Relaxed structures from a DFT study of the reaction 2 N (adatoms) → N2(g) (desorption of a group V dimer) at two adatoms in neighbouring hollows (bare N and bare N) on clean AlN(0001) with N adatoms

They can include metastable forms and reference structures, such as a clean host or a free molecule. Learned potentials proposed many of the starting structures, and made any amorphous part.

A slab (Al48B3F9H9N51), relaxed in r2SCAN+rVV10 with the first 45 atoms held:
120
Lattice="10.7519 0 0 -5.3759 9.3114 0 0 0 27.5" pbc="T T F"
F 3.006 1.156 6
F 8.248 2.026 6
F -0.502 3.026 6
F -2.37 4.259 6
F 2.872 5.129 6
F 4.874 6.13 6
F 3.006 7.363 6
F -2.504 8.233 6
F -0.502 9.234 6
B 3.584 0 6.457
B -1.792 3.104 6.457
B 3.584 6.208 6.457
H 8.96 0 6.987
H 0.896 1.552 6.987
H 6.272 1.552 6.987
H 3.584 3.104 6.987
H 0.896 4.656 6.987
H 6.272 4.656 6.987
H -1.792 6.208 6.987
H -4.48 7.76 6.987
H 0.896 7.76 6.987
N 3.584 0 7.997
N 8.96 0 7.997
N 0.896 1.552 7.997
N 6.272 1.552 7.997
N -1.792 3.104 7.997
N 3.584 3.104 7.997
N 0.896 4.656 7.997
N 6.272 4.656 7.997
N -1.792 6.208 7.997
N 3.584 6.208 7.997
N -4.48 7.76 7.997
N 0.896 7.76 7.997
Al 1.792 0 8.585
Al 7.168 0 8.585
Al -0.896 1.552 8.585
Al 4.48 1.552 8.585
Al 1.792 3.104 8.585
Al 7.168 3.104 8.585
Al -0.896 4.656 8.585
Al 4.48 4.656 8.585
Al -3.584 6.208 8.585
Al 1.792 6.208 8.585
Al -0.896 7.76 8.585
Al 4.48 7.76 8.585
N 7.18 0.009 10.478
N 9.85 1.539 10.503
N 4.483 1.557 10.451
N 1.788 3.105 10.461
N 7.175 3.094 10.477
N 4.479 4.646 10.457
N -0.891 4.664 10.463
N -3.582 6.208 10.451
N 1.783 6.216 10.472
N -0.892 7.75 10.473
N 4.482 7.777 10.471
N -3.602 9.306 10.475
Al 3.583 0.009 11.059
Al 0.899 1.554 11.091
Al 6.25 1.556 11.102
Al -1.776 3.123 11.091
Al 3.589 3.093 11.094
Al 0.891 4.662 11.089
Al 6.271 4.652 11.062
Al -1.795 6.198 11.096
Al 3.594 6.212 11.059
Al 6.264 7.741 11.102
Al 0.898 7.775 11.087
Al 3.587 9.294 11.138
N 3.563 0.004 12.923
N 6.275 4.635 12.902
N 3.603 6.221 12.925
N 0.894 1.557 12.974
N 6.225 1.564 12.98
N -1.739 3.148 13.012
N 3.582 3.082 12.953
N 0.904 4.685 12.961
N -1.799 6.193 12.974
N 6.263 7.704 12.982
N 0.903 7.815 12.968
N 3.588 9.288 13.103
Al -0.884 1.57 13.535
Al 7.159 3.11 13.518
Al 4.483 4.638 13.544
Al 1.825 6.232 13.508
Al -0.929 7.773 13.508
Al -3.591 9.269 13.514
Al 7.124 0.077 13.612
Al 1.826 3.146 13.594
Al 7.153 6.131 13.626
Al 4.402 1.536 13.723
Al -0.832 4.745 13.691
Al 4.525 7.661 13.707
N 7.267 3.045 15.339
N 4.516 4.728 15.329
N 1.797 6.322 15.339
N -0.871 7.735 15.344
N 1.724 3.105 15.422
N -3.688 9.286 15.351
N -0.898 1.555 15.536
N 7.124 6.014 15.477
N 7.135 0.095 15.61
N 4.338 1.383 15.592
Al 0.944 1.557 15.673
N -0.818 4.76 15.728
N 4.522 7.698 15.729
Al 0.872 7.804 15.675
Al -1.758 3.184 15.767
Al 3.582 9.272 15.796
Al 6.192 4.441 16.093
Al -1.942 9.102 16.148
Al 6.044 1.832 16.229
Al 1.22 4.701 16.219
Al 3.479 6.018 16.177
Al -1.921 6.41 16.223
Al -4.225 7.671 16.223
Al 3.807 3.461 16.64
N 5.538 3.205 17.329
N 2.676 4.805 17.342
N -2.675 7.775 17.27

A slab (Al48B3F9H9N51), relaxed in r2SCAN+rVV10 with the first 45 atoms held:
120
Lattice="10.7519 0 0 -5.3759 9.3114 0 0 0 27.5" pbc="T T F"
F 3.006 1.156 6
F 8.248 2.026 6
F -0.502 3.026 6
F -2.37 4.259 6
F 2.872 5.129 6
F 4.874 6.13 6
F 3.006 7.363 6
F -2.504 8.233 6
F -0.502 9.234 6
B 3.584 0 6.457
B -1.792 3.104 6.457
B 3.584 6.208 6.457
H 8.96 0 6.987
H 0.896 1.552 6.987
H 6.272 1.552 6.987
H 3.584 3.104 6.987
H 0.896 4.656 6.987
H 6.272 4.656 6.987
H -1.792 6.208 6.987
H -4.48 7.76 6.987
H 0.896 7.76 6.987
N 3.584 0 7.997
N 8.96 0 7.997
N 0.896 1.552 7.997
N 6.272 1.552 7.997
N -1.792 3.104 7.997
N 3.584 3.104 7.997
N 0.896 4.656 7.997
N 6.272 4.656 7.997
N -1.792 6.208 7.997
N 3.584 6.208 7.997
N -4.48 7.76 7.997
N 0.896 7.76 7.997
Al 1.792 0 8.585
Al 7.168 0 8.585
Al -0.896 1.552 8.585
Al 4.48 1.552 8.585
Al 1.792 3.104 8.585
Al 7.168 3.104 8.585
Al -0.896 4.656 8.585
Al 4.48 4.656 8.585
Al -3.584 6.208 8.585
Al 1.792 6.208 8.585
Al -0.896 7.76 8.585
Al 4.48 7.76 8.585
N 1.782 0.002 10.465
N 7.173 0.003 10.471
N 9.853 1.55 10.475
N 4.483 1.562 10.466
N 1.796 3.111 10.466
N 7.162 3.097 10.476
N 4.475 4.644 10.473
N -0.891 4.661 10.467
N 1.79 6.204 10.481
N 7.165 6.206 10.458
N -0.886 7.753 10.473
N 4.483 7.765 10.463
Al 3.583 0.007 11.065
Al 0.893 1.559 11.077
Al 6.26 1.551 11.099
Al -1.791 3.114 11.088
Al 3.587 3.095 11.113
Al 6.263 4.649 11.077
Al 0.889 4.656 11.101
Al -1.792 6.203 11.082
Al 3.597 6.212 11.086
Al 0.906 7.758 11.09
Al 6.265 7.761 11.09
Al 3.597 9.304 11.1
N 3.579 0.004 12.943
N 0.886 1.578 12.938
N 6.252 4.639 12.939
N 6.251 1.541 12.987
N -1.794 3.132 12.997
N 3.581 3.078 13.009
N 0.88 4.66 12.992
N -1.801 6.207 12.951
N 3.614 6.215 12.983
N 0.926 7.762 12.975
N 6.27 7.759 12.956
N 3.61 9.301 12.985
Al 1.776 0.019 13.548
Al -0.905 7.762 13.519
Al 7.201 0.023 13.567
Al -0.888 1.557 13.56
Al 1.776 3.104 13.598
Al 7.141 3.105 13.559
Al 4.482 4.647 13.592
Al -0.908 4.707 13.648
Al 1.828 6.186 13.558
Al 7.147 6.191 13.557
Al 4.464 1.506 13.666
Al 4.522 7.758 13.681
N 1.729 0.092 15.374
N -0.918 1.591 15.446
N 7.139 3.076 15.447
N 7.103 6.118 15.383
N -0.822 7.756 15.364
N 7.211 0.005 15.468
N 1.772 3.132 15.489
N 4.454 4.607 15.481
N 1.834 6.202 15.456
N 4.438 1.463 15.624
N -0.945 4.74 15.619
N 4.565 7.762 15.618
Al 0.933 7.758 15.72
Al 8.925 3.127 15.893
Al 3.557 3.071 16.017
Al 0.863 1.57 16.102
Al 6.249 4.631 16.108
Al 9.001 0.027 16.2
Al 6.291 1.53 16.2
Al 0.907 4.687 16.2
Al 3.621 6.19 16.191
Al -1.95 6.429 16.19
Al -4.238 7.764 16.199
Al -1.944 9.093 16.177
N -2.683 7.768 17.256
N 3.513 3.1 18.075
N 3.528 2.968 19.171

A slab (Al48B3F9H9N49), relaxed in r2SCAN+rVV10 with the first 45 atoms held:
118
Lattice="10.7519 0 0 -5.3759 9.3114 0 0 0 27.5" pbc="T T F"
F 3.006 1.156 6
F 8.248 2.026 6
F -0.502 3.026 6
F -2.37 4.259 6
F 2.872 5.129 6
F 4.874 6.13 6
F 3.006 7.363 6
F -2.504 8.233 6
F -0.502 9.234 6
B 3.584 0 6.457
B -1.792 3.104 6.457
B 3.584 6.208 6.457
H 8.96 0 6.987
H 0.896 1.552 6.987
H 6.272 1.552 6.987
H 3.584 3.104 6.987
H 0.896 4.656 6.987
H 6.272 4.656 6.987
H -1.792 6.208 6.987
H -4.48 7.76 6.987
H 0.896 7.76 6.987
N 3.584 0 7.997
N 8.96 0 7.997
N 0.896 1.552 7.997
N 6.272 1.552 7.997
N -1.792 3.104 7.997
N 3.584 3.104 7.997
N 0.896 4.656 7.997
N 6.272 4.656 7.997
N -1.792 6.208 7.997
N 3.584 6.208 7.997
N -4.48 7.76 7.997
N 0.896 7.76 7.997
Al 1.792 0 8.585
Al 7.168 0 8.585
Al -0.896 1.552 8.585
Al 4.48 1.552 8.585
Al 1.792 3.104 8.585
Al 7.168 3.104 8.585
Al -0.896 4.656 8.585
Al 4.48 4.656 8.585
Al -3.584 6.208 8.585
Al 1.792 6.208 8.585
Al -0.896 7.76 8.585
Al 4.48 7.76 8.585
N 1.782 0.001 10.465
N 7.173 0.002 10.471
N 9.851 1.55 10.474
N 4.483 1.561 10.467
N 1.795 3.111 10.467
N 7.164 3.096 10.475
N 4.475 4.645 10.474
N -0.893 4.661 10.467
N 1.789 6.205 10.478
N 7.166 6.207 10.458
N -0.886 7.753 10.473
N 4.483 7.766 10.462
Al 3.582 0.005 11.066
Al 0.891 1.556 11.074
Al 6.262 1.551 11.099
Al -1.79 3.113 11.092
Al 3.587 3.094 11.112
Al 6.267 4.649 11.074
Al 0.887 4.66 11.099
Al -1.792 6.203 11.085
Al 3.595 6.215 11.083
Al 0.906 7.758 11.093
Al 6.265 7.761 11.093
Al 3.597 9.304 11.103
N 3.578 0.002 12.944
N 0.883 1.573 12.933
N 6.259 4.639 12.933
N 6.254 1.542 12.987
N -1.793 3.132 13.001
N 3.581 3.077 13.012
N 0.878 4.665 12.987
N -1.799 6.207 12.955
N 3.611 6.22 12.977
N 0.925 7.762 12.977
N 6.269 7.758 12.959
N 3.609 9.301 12.988
Al -0.905 7.762 13.527
Al 1.774 0.018 13.555
Al 7.201 0.023 13.573
Al -0.888 1.555 13.568
Al 1.764 3.103 13.577
Al 7.143 3.106 13.568
Al 4.488 4.657 13.568
Al 1.827 6.187 13.565
Al 7.148 6.19 13.562
Al 4.469 1.499 13.657
Al -0.906 4.707 13.657
Al 4.52 7.758 13.689
N 1.729 0.093 15.381
N 7.103 6.114 15.387
N -0.823 7.761 15.371
N 7.208 0.008 15.472
N -0.915 1.591 15.454
N 1.762 3.131 15.465
N 7.139 3.077 15.458
N 4.461 4.62 15.453
N 1.833 6.201 15.463
N 4.436 1.469 15.629
N -0.939 4.74 15.629
N 4.562 7.759 15.625
Al 0.933 7.759 15.728
Al 3.553 3.083 15.906
Al 8.928 3.127 15.903
Al 0.868 1.572 16.118
Al 6.243 4.631 16.117
Al 8.999 0.027 16.212
Al 6.293 1.533 16.219
Al 0.918 4.68 16.221
Al 3.62 6.181 16.21
Al -1.95 6.428 16.196
Al -4.241 7.761 16.204
Al -1.951 9.093 16.195
N -2.688 7.761 17.26
